Relaxed structures: V on Ga2AsP(001)

The contact is strained to fit the semiconductor's face, in one or more orientations, and the learned potential PET-MAD chose the terminations. DFT then relaxed each cell, with the semiconductor's middle held.

A periodic cell with two interfaces (As21Ga42P27V72), relaxed in r2SCAN:
162
Lattice="-7.8608 3.9307 0 -3.9304 -7.8615 0 4.9633 0.692 36.8226" pbc="T T T"
As -3.93 -5.896 1.39
As -7.861 -1.965 1.39
As -3.93 -1.965 1.39
As -7.861 1.965 1.39
As -3.93 1.965 1.39
Ga -5.896 -5.896 2.83
Ga -9.826 -1.965 2.83
Ga -5.896 -1.965 2.83
Ga -1.965 -1.965 2.83
Ga -5.896 1.965 2.83
P -9.826 -3.931 4.172
P -5.896 -3.931 4.172
P -1.965 -3.931 4.172
P -5.896 0 4.172
P -1.965 0 4.172
Ga -7.861 -3.931 5.513
Ga -3.93 -3.931 5.513
Ga -7.861 0 5.513
Ga -3.93 0 5.513
Ga 0 0 5.513
As -3.982 -5.876 6.929
As -3.902 -1.965 7.02
As -7.825 -1.947 6.987
As -7.799 1.948 6.969
As -3.96 1.938 6.968
Ga -1.975 -5.196 8.183
Ga -1.893 -2.703 8.259
Ga -5.943 -5.595 8.362
Ga -5.859 -2.046 8.532
Ga -5.858 1.7 8.486
Ga -6.677 -3.925 10.066
Ga -2.84 -6.064 10.248
P -4.896 0.007 10.256
P -0.956 -1.99 10.41
P -1.82 0.954 10.419
P -5.779 3.099 10.423
P -3.907 -3.111 10.572
P -7.829 -1.017 10.569
V -5.793 -1.908 11.329
V -2.938 -1.011 11.311
V -6.838 0.991 11.324
V -3.865 1.907 11.416
V -1.886 -3.935 11.499
V 0.026 -0.112 11.486
V -4.795 -5.001 11.596
V -8.672 -2.978 11.562
V -6.798 -3.952 12.832
V -4.838 -0.007 12.829
V -2.862 -5.922 12.938
V -0.931 -1.992 12.906
V -1.913 0.952 12.909
V -5.813 2.916 12.897
V -3.853 -2.953 12.995
V -7.777 -0.972 12.992
V -4.853 -4.943 14.343
V -8.767 -2.98 14.342
V -5.813 -1.956 14.312
V -2.884 -0.975 14.311
V 0.069 -0.029 14.35
V -6.79 0.984 14.306
V -3.867 1.935 14.284
V -1.89 -3.94 14.375
V -7.767 -0.989 15.749
V -4.84 -0.005 15.736
V -5.817 2.916 15.745
V -2.877 -5.917 15.8
V -6.814 -3.946 15.762
V -3.865 -2.936 15.752
V -0.909 -1.97 15.756
V -1.909 0.957 15.761
V -4.861 -4.921 17.162
V -1.884 -3.924 17.169
V -8.759 -2.982 17.153
V -5.823 -1.97 17.176
V -2.876 -0.985 17.186
V 0.06 -0.031 17.158
V -6.795 0.973 17.175
V -3.87 1.939 17.164
V -2.886 -5.92 18.55
V -6.808 -3.953 18.566
V -3.86 -2.95 18.571
V -0.895 -1.97 18.631
V -7.774 -0.988 18.573
V -4.848 -0.016 18.598
V -1.901 0.958 18.58
V -5.842 2.909 18.599
V -4.877 -4.915 19.979
V -1.884 -3.911 19.975
V -8.751 -2.988 19.967
V -5.81 -1.972 20.024
V -2.88 -0.999 20.04
V 0.052 -0.061 20.05
V -3.866 1.934 20.024
V -6.805 0.975 20.066
V -2.866 -5.922 21.267
V 0.076 -4.931 21.366
V -3.861 -2.95 21.43
V 2.057 -0.992 21.43
V -1.911 0.945 21.428
V -6.807 -3.945 21.467
V -0.92 -1.993 21.516
V -4.832 -0.016 21.471
V -0.91 -6.872 22.835
V -4.833 -4.952 22.805
V -3.848 1.91 22.841
V -1.882 -3.953 22.872
V -5.811 -1.925 22.906
V -2.866 -1.003 22.942
V 1.086 -2.962 23.106
V 0.105 -0.036 23.082
P -2.868 -5.859 23.665
P 0.059 -4.99 23.801
P -3.99 -3.011 23.889
P 2.187 -0.968 23.892
P -1.839 1.041 23.898
P -4.829 0.001 24.027
As -0.925 -2.028 24.223
Ga -6.746 -3.963 24.386
Ga 0.715 0.432 25.627
Ga 1.106 -3.365 25.754
Ga -2.736 -3.226 25.835
Ga -3.186 0.619 25.804
As -2.972 2.827 26.835
As -2.853 -5.342 27.044
As -6.802 -1.538 26.985
As 1.024 -1.376 27.219
As -2.92 -1.288 27.249
Ga -0.984 2.696 28.402
Ga -0.831 -5.221 28.488
Ga -4.802 2.728 28.517
Ga -4.997 -1.256 28.568
Ga -0.926 -1.268 28.646
P -4.875 -3.251 29.858
P -0.943 -3.271 29.884
P -4.846 0.733 29.863
P 3.007 0.718 29.885
P -0.943 0.754 29.855
Ga -6.828 -3.239 31.213
Ga -2.897 -3.239 31.213
Ga 1.033 -3.239 31.213
Ga -2.897 0.692 31.213
Ga 1.033 0.692 31.213
As -2.897 -5.204 32.652
As 1.033 -5.204 32.652
As -2.897 -1.273 32.652
As 1.033 -1.273 32.652
As -2.897 2.657 32.652
Ga -0.932 -5.204 34.091
Ga -4.863 -1.273 34.091
Ga -0.932 -1.273 34.091
Ga 2.998 -1.273 34.091
Ga -0.932 2.657 34.091
P -4.863 -3.239 35.433
P -0.932 -3.239 35.433
P -4.863 0.692 35.433
P -0.932 0.692 35.433
P 2.998 0.692 35.433
Ga -6.828 -3.239 36.774
Ga -2.897 -3.239 36.774
Ga 1.033 -3.239 36.774
Ga -2.897 0.692 36.774
Ga 1.033 0.692 36.774

A periodic cell with two interfaces (As31Ga54P30V99), relaxed in r2SCAN:
214
Lattice="-7.8608 0 0 -3.9304 -11.7922 0 4.4448 2.2598 40.0891" pbc="T T T"
As -7.861 -9.827 1.39
As -3.93 -9.827 1.39
As -7.861 -5.896 1.39
As -3.93 -5.896 1.39
As -7.861 -1.965 1.39
As -3.93 -1.965 1.39
Ga -9.826 -9.827 2.83
Ga -5.896 -9.827 2.83
Ga -5.896 -5.896 2.83
Ga -1.965 -5.896 2.83
Ga -5.896 -1.965 2.83
Ga -1.965 -1.965 2.83
P -9.826 -7.862 4.172
P -5.896 -7.862 4.172
P -5.896 -3.931 4.172
P -1.965 -3.931 4.172
P -5.896 0 4.172
P -1.965 0 4.172
Ga -7.861 -7.862 5.513
Ga -3.93 -7.862 5.513
Ga -7.861 -3.931 5.513
Ga -3.93 -3.931 5.513
Ga -3.93 0 5.513
Ga 0 0 5.513
As -3.942 -5.894 6.933
As -7.853 -1.959 6.897
As -3.896 -1.952 6.915
As -7.88 -9.839 7.014
As -3.931 -9.828 6.992
As -7.896 -5.89 6.962
Ga -1.929 -2.022 8.348
Ga -5.881 -1.805 8.287
Ga -5.902 -5.853 8.367
Ga -2.017 -5.909 8.417
Ga -9.853 -9.827 8.51
Ga -5.894 -9.82 8.47
P -5.87 -3.761 9.559
P -1.847 -0.117 9.726
P -6.016 -7.775 9.788
P -2.103 -7.821 9.818
P -1.968 -3.944 9.758
P -5.855 -0.045 9.886
Ga -7.784 -3.661 11.03
Ga -3.896 -3.279 11.057
Ga 0.024 -0.9 11.064
Ga -3.777 -0.444 11.113
Ga -4.098 -7.731 11.269
Ga -8.045 -7.585 11.25
As -5.381 -5.366 11.716
As -6.96 -9.849 11.919
V -7.143 -5.04 13.41
V -0.012 -2.588 13.357
V -3.261 -1.929 13.377
As -1.299 -0.447 13.544
V -1.392 -6.595 13.573
V -5.044 -3.69 13.561
As -5.727 -1.378 13.608
V -5.207 -9.745 13.698
V -8.233 -8.779 13.74
V -3.242 -8.019 13.722
V -4.069 -5.891 13.684
As -2.077 -4.147 13.722
V -3.858 0.483 13.702
As -2.407 -10.247 13.859
As -6.141 -7.367 14.039
V -6.468 -2.97 15.645
V -1.484 -2.188 15.573
V 0.594 -0.603 15.558
V -0.592 -4.514 15.741
V -4.363 -1.462 15.721
V -6.814 -9.274 15.814
V -1.843 -8.43 15.844
V -2.705 -6.091 15.802
V -5.643 -5.352 15.759
V -3.598 -3.757 15.767
V -2.249 0.17 15.799
V -8.953 -10.848 15.912
V -3.96 -10.02 15.877
V -7.739 -6.878 15.878
V -4.681 -7.72 15.974
V -0.015 -2.511 17.755
V -2.872 -1.791 17.844
V -0.776 -0.177 17.839
V -2.574 -10.435 17.931
V -8.293 -8.864 17.94
V -4.175 -5.695 17.916
V -7.061 -4.903 17.892
V -2.09 -4.107 17.867
V -5.013 -3.32 17.861
V -5.795 -0.978 17.85
V -5.468 -9.646 17.997
V -3.295 -8.071 17.997
V -6.23 -7.277 18.004
V -1.264 -6.46 17.955
V -3.619 0.543 17.967
V -6.456 -2.894 19.938
V -1.507 -2.094 19.944
V -5.638 -5.33 20.034
V -0.66 -4.521 19.978
V -3.565 -3.723 19.959
V -4.369 -1.323 20.024
V 0.613 -0.523 20.015
V -4.039 -9.993 20.146
V -6.893 -9.228 20.109
V -1.899 -8.447 20.122
V -4.776 -7.675 20.128
V -7.683 -6.919 20.089
V -2.713 -6.109 20.063
V -2.249 0.255 20.111
V -5.11 1.023 20.09
V -2.167 -4.126 22.004
V -5.119 -3.289 21.989
V -0.156 -2.463 21.972
V -7.11 -4.911 22.092
V -3.034 -1.707 22.11
V -5.879 -0.889 22.146
V -1.275 -6.534 22.244
V -4.216 -5.705 22.182
V -2.637 -10.33 22.286
V -5.442 -9.575 22.312
V -8.346 -8.84 22.255
V -3.343 -8.016 22.329
V -6.214 -7.276 22.282
V -0.875 -0.103 22.282
V -3.701 0.647 22.323
V -0.708 -4.462 24.099
V -3.756 -3.7 24.074
V 1.077 -2.803 24.058
V -1.76 -2.14 24.107
V -6.744 -9.181 24.288
V -5.769 -5.237 24.31
V -4.569 -1.386 24.301
V 0.464 -0.527 24.311
V -5.082 1.026 24.338
V -7.718 -6.82 24.431
V -2.792 -5.985 24.388
V -3.955 -9.909 24.507
V -4.785 -7.522 24.531
V -1.883 -8.325 24.569
V -2.314 0.138 24.829
P -2.111 -3.96 25.808
P -5.354 -3.286 25.786
V -7.543 -9.685 26.404
V 0.597 -4.545 26.438
V -0.697 -2.057 26.403
P -4.322 -0.024 26.39
P -0.331 0.246 26.445
V -2.323 -10.183 26.509
V -4.155 -5.146 26.45
V -3.39 -2.178 26.536
V -5.238 -9.435 26.646
V -6.667 -7.186 26.584
V 1.609 -1.266 26.569
V -3.504 -7.693 26.708
V -1.495 -5.967 26.753
P -1.175 -8.16 27.042
V -2.337 -0.088 27.704
P -5.594 -5.772 28.099
V -1.903 -3.516 28.125
V -5.885 -3.375 28.122
Ga -3.892 -9.469 28.833
Ga -6.635 -9.339 28.798
Ga 0.12 -1.578 28.796
Ga -3.114 -5.765 28.873
Ga -0.086 -5.598 28.9
Ga -4.025 -1.767 28.955
As -3.389 0.315 30.191
As 0.464 -3.579 30.338
As 0.441 0.351 30.25
As -7.371 -7.562 30.356
As -3.408 -7.624 30.395
As -3.365 -3.716 30.389
Ga 2.454 0.309 31.659
Ga -1.44 -7.664 31.815
Ga -5.402 -7.516 31.791
Ga -5.392 -3.647 31.812
Ga -1.474 0.291 31.76
Ga -1.462 -3.625 31.895
P -1.454 -9.597 33.139
P -5.398 -9.521 33.113
P -1.438 -5.648 33.134
P 2.487 -1.64 33.081
P -5.383 -5.592 33.155
P -1.447 -1.641 33.153
Ga -7.346 -9.532 34.479
Ga -3.416 -9.532 34.479
Ga -3.416 -5.602 34.479
Ga 0.514 -5.602 34.479
Ga -3.416 -1.671 34.479
Ga 0.514 -1.671 34.479
As -3.416 -7.567 35.918
As 0.514 -7.567 35.918
As -3.416 -3.636 35.918
As 0.514 -3.636 35.918
As -3.416 0.294 35.918
As 0.514 0.294 35.918
Ga -5.381 -7.567 37.358
Ga -1.451 -7.567 37.358
Ga -5.381 -3.636 37.358
Ga -1.451 -3.636 37.358
Ga -1.451 0.294 37.358
Ga 2.48 0.294 37.358
P -5.381 -9.532 38.699
P -1.451 -9.532 38.699
P -5.381 -5.602 38.699
P -1.451 -5.602 38.699
P -1.451 -1.671 38.699
P 2.48 -1.671 38.699
Ga -7.346 -9.532 40.041
Ga -3.416 -9.532 40.041
Ga -3.416 -5.602 40.041
Ga 0.514 -5.602 40.041
Ga -3.416 -1.671 40.041
Ga 0.514 -1.671 40.041

A periodic cell with two interfaces (As26Ga45P26V75), relaxed in r2SCAN:
172
Lattice="-7.8608 3.9307 0 -3.9304 -7.8615 0 -2.0402 0.5702 39.3057" pbc="T T T"
As -7.861 -5.896 1.39
As -3.93 -5.896 1.39
As -7.861 -1.965 1.39
As -3.93 -1.965 1.39
As -7.861 1.965 1.39
Ga -5.896 -5.896 2.83
Ga -9.826 -1.965 2.83
Ga -5.896 -1.965 2.83
Ga -1.965 -1.965 2.83
Ga -5.896 1.965 2.83
P -9.826 -3.931 4.172
P -5.896 -3.931 4.172
P -9.826 0 4.172
P -5.896 0 4.172
P -1.965 0 4.172
Ga -11.791 -3.931 5.513
Ga -7.861 -3.931 5.513
Ga -3.93 -3.931 5.513
Ga -7.861 0 5.513
Ga -3.93 0 5.513
As -7.886 -5.893 6.922
As -7.933 1.984 6.937
As -3.879 -5.898 6.968
As -7.858 -1.971 6.952
As -3.894 -1.984 6.998
Ga -5.898 -5.952 8.318
Ga -5.967 2.066 8.314
Ga -5.895 -2.02 8.391
Ga -1.948 -1.976 8.524
Ga -9.768 -1.934 8.468
P -5.873 0.089 9.542
P -5.971 -4.068 9.72
P -9.849 -3.917 9.832
P -1.915 0.048 9.815
P -9.763 -0.012 9.891
Ga -7.92 -4.702 11.038
Ga -3.977 0.452 10.977
Ga -3.99 -4.42 11.077
Ga -7.618 -0.318 11.087
Ga -11.791 -3.371 11.203
As -4.833 -1.851 11.719
As -6.885 1.31 13.201
V -10.08 -4.023 13.301
V -11.483 -1.839 13.281
V -4.477 1.697 13.326
As -9.089 -1.456 13.36
V -6.544 -1.23 13.381
As -5.894 -6.532 13.478
V -4.877 -3.466 13.517
V -3.614 -0.652 13.483
As -7.43 -3.751 13.633
V -8.655 3.035 13.633
As -2.453 -2.842 13.677
V -8.21 0.057 15.301
V -5.601 0.253 15.369
V -5.593 -4.783 15.486
V -12.076 -3.125 15.475
V -9.497 -2.744 15.487
V -4.322 -2.086 15.491
V -10.818 -0.501 15.533
V -6.831 2.541 15.478
V -8.223 -5.003 15.629
V -6.859 -2.342 15.61
V -2.986 0.535 15.616
V -9.574 2.252 15.751
V -11.459 -1.753 17.545
V -8.843 -1.382 17.525
V -6.271 -1.03 17.537
V -7.575 1.226 17.527
V -6.243 -5.978 17.563
V -10.155 -4.013 17.593
V -7.558 -3.678 17.624
V -4.948 -3.387 17.558
V -3.662 -0.789 17.601
V -10.174 0.832 17.596
V -4.981 1.535 17.554
V -8.822 3.533 17.637
V -5.647 0.248 19.548
V -5.603 -4.682 19.619
V -12.116 -3.073 19.62
V -6.946 -2.365 19.644
V -4.297 -2.067 19.597
V -10.797 -0.43 19.63
V -2.993 0.557 19.602
V -8.242 -4.991 19.662
V -9.503 -2.701 19.664
V -8.219 -0.102 19.664
V -9.502 2.174 19.69
V -6.893 2.524 19.652
V -6.246 -5.969 21.58
V -4.958 -3.433 21.624
V -11.466 -1.752 21.631
V -3.678 -0.787 21.559
V -4.996 1.569 21.622
V -7.576 -3.699 21.738
V -6.3 -1.093 21.689
V -10.13 0.879 21.696
V -8.879 3.456 21.688
V -10.191 -4.001 21.751
V -8.864 -1.447 21.774
V -7.58 1.206 21.752
V -3.124 0.499 23.455
V -12.244 -3.09 23.623
V -4.296 -2.164 23.557
V -5.592 0.088 23.628
V -10.821 -0.431 23.67
V -8.178 -5.07 23.76
V -5.591 -4.752 23.81
V -6.929 2.521 23.849
V -6.801 -2.514 23.863
V -8.121 -0.171 23.928
V -9.546 -2.732 23.983
V -9.646 2.279 24.102
P -3.743 -0.756 25.443
P -11.819 -1.634 25.505
V -6.161 -6.755 25.615
V -5.152 1.183 25.622
P -9.572 -4.356 25.737
P -8.009 1.422 25.742
P -8.184 -1.866 25.77
V -9.783 -0.211 25.832
V -7.29 -4.093 25.918
V -4.217 -3.094 25.891
V -11.834 -4.019 26.078
V -5.95 -1.38 26.078
V -9.834 2.402 26.86
P -7.534 -5.959 27.344
Ga -5.662 -3.418 28.053
Ga -5.755 0.645 28.068
Ga -5.473 -7.127 28.151
Ga -10.537 -3.443 28.194
Ga -10.814 0.418 28.17
As -9.954 -1.435 29.5
As -5.974 -1.393 29.47
As -9.948 2.502 29.467
As -5.996 2.522 29.607
As -5.825 -5.265 29.707
Ga -7.937 -1.374 30.931
Ga -7.918 -5.311 31.007
Ga -4.039 -1.368 30.97
Ga -7.97 2.484 31.002
Ga -11.776 -1.402 31.144
P -7.936 -3.331 32.325
P -7.954 0.543 32.345
P -4.003 0.578 32.344
P -11.87 -3.41 32.375
P -3.985 -3.318 32.373
Ga -9.901 -3.36 33.696
Ga -5.971 -3.36 33.696
Ga -9.901 0.57 33.696
Ga -5.971 0.57 33.696
Ga -2.04 0.57 33.696
As -5.971 -5.326 35.135
As -9.901 -1.395 35.135
As -5.971 -1.395 35.135
As -9.901 2.536 35.135
As -5.971 2.536 35.135
Ga -7.936 -5.326 36.574
Ga -11.866 -1.395 36.574
Ga -7.936 -1.395 36.574
Ga -4.005 -1.395 36.574
Ga -7.936 2.536 36.574
P -11.866 -3.36 37.916
P -7.936 -3.36 37.916
P -4.005 -3.36 37.916
P -7.936 0.57 37.916
P -4.005 0.57 37.916
Ga -9.901 -3.36 39.257
Ga -5.971 -3.36 39.257
Ga -9.901 0.57 39.257
Ga -5.971 0.57 39.257
Ga -2.04 0.57 39.257

A periodic cell with two interfaces (As16Ga34P20V58), relaxed in r2SCAN:
128
Lattice="7.8608 0 0 0 7.8615 0 1.879 -1.9364 35.2227" pbc="T T T"
As 3.93 1.965 1.39
As 7.861 1.965 1.39
As 3.93 5.896 1.39
As 7.861 5.896 1.39
Ga 1.965 1.965 2.83
Ga 5.896 1.965 2.83
Ga 1.965 5.896 2.83
Ga 5.896 5.896 2.83
P 1.965 0 4.172
P 5.896 0 4.172
P 1.965 3.931 4.172
P 5.896 3.931 4.172
Ga 3.93 0 5.513
Ga 7.861 0 5.513
Ga 3.93 3.931 5.513
Ga 7.861 3.931 5.513
As 3.925 1.977 6.973
As 7.859 1.966 6.964
As 3.928 5.884 6.974
As 7.864 5.896 6.962
Ga 1.964 1.941 8.448
Ga 5.889 2.014 8.441
Ga 5.896 5.84 8.44
Ga 1.966 5.921 8.449
Ga 5.276 -0.004 9.88
Ga 2.525 3.931 10.019
P 2.819 -0.004 10.11
P 5.018 3.933 10.312
P 7.836 3.927 10.361
P 7.754 -0.006 10.464
V 1.458 1.825 11.083
V 6.645 1.992 11.082
V 6.643 5.86 11.076
V 1.465 6.031 11.092
V 4.049 1.913 11.247
V 4.049 5.949 11.258
V 5.917 -0.003 12.439
V 3.262 0.003 12.545
V 0.741 3.93 12.537
V 3.31 3.929 12.472
V 5.945 3.928 12.508
V 8.515 -0.004 12.656
V 5.094 1.945 13.714
V 2.479 1.975 13.737
V 2.48 5.889 13.736
V 5.096 5.914 13.741
V 7.707 1.966 13.769
V 7.699 5.887 13.781
V 1.663 3.938 14.991
V 4.272 3.922 15.004
V 6.898 3.932 15.013
V 1.662 -0.001 15.07
V 4.255 0.027 15.068
V 6.88 0.007 15.067
V 8.695 1.982 16.244
V 3.461 1.997 16.32
V 6.057 1.98 16.301
V 3.467 5.905 16.28
V 6.04 5.908 16.253
V 8.7 5.898 16.269
V 7.874 0.052 17.533
V 7.879 3.924 17.51
V 2.649 3.984 17.54
V 2.645 -0.009 17.552
V 5.235 0.038 17.602
V 5.238 3.94 17.59
V 1.861 1.999 18.694
V 7.007 5.923 18.655
V 7.035 1.999 18.834
V 1.797 5.919 18.829
V 4.432 5.919 18.813
V 4.421 1.998 18.917
V 1.087 0.11 20.071
V 1.092 3.877 20.074
V 3.674 -0.063 20.176
V 6.271 0.023 20.171
V 6.275 3.965 20.177
V 3.68 4.052 20.184
P 7.887 5.924 20.798
P 2.719 1.995 20.942
V 8.106 1.993 21.238
V 5.345 1.995 21.44
V 2.438 5.923 21.463
V 5.492 5.925 21.461
V 7.655 -0.161 22.403
V 7.654 4.148 22.406
V 2.36 0.332 22.813
V 2.357 3.653 22.818
V 5.004 -0.044 22.889
V 5.003 4.033 22.889
P 3.717 5.925 23.353
P 8.652 1.991 23.53
Ga 6.427 1.994 23.788
Ga 3.849 1.994 23.903
Ga 9.062 5.923 23.995
Ga 6.491 5.924 24.055
As 1.948 0.031 25.418
As 1.945 3.956 25.42
As 5.773 0.03 25.452
As 5.771 3.958 25.453
Ga 7.816 0.066 26.853
Ga 7.814 3.925 26.857
Ga 3.831 -0.023 26.96
Ga 3.83 4.01 26.963
P 7.779 5.929 28.21
P 3.836 1.992 28.258
P 7.775 1.993 28.259
P 3.85 5.926 28.325
Ga 1.879 1.994 29.613
Ga 5.809 1.994 29.613
Ga 1.879 5.925 29.613
Ga 5.809 5.925 29.613
As 1.879 0.029 31.052
As 5.809 0.029 31.052
As 1.879 3.96 31.052
As 5.809 3.96 31.052
Ga 3.844 0.029 32.491
Ga 7.775 0.029 32.491
Ga 3.844 3.96 32.491
Ga 7.775 3.96 32.491
P 3.844 1.994 33.833
P 7.775 1.994 33.833
P 3.844 5.925 33.833
P 7.775 5.925 33.833
Ga 1.879 1.994 35.174
Ga 5.809 1.994 35.174
Ga 1.879 5.925 35.174
Ga 5.809 5.925 35.174
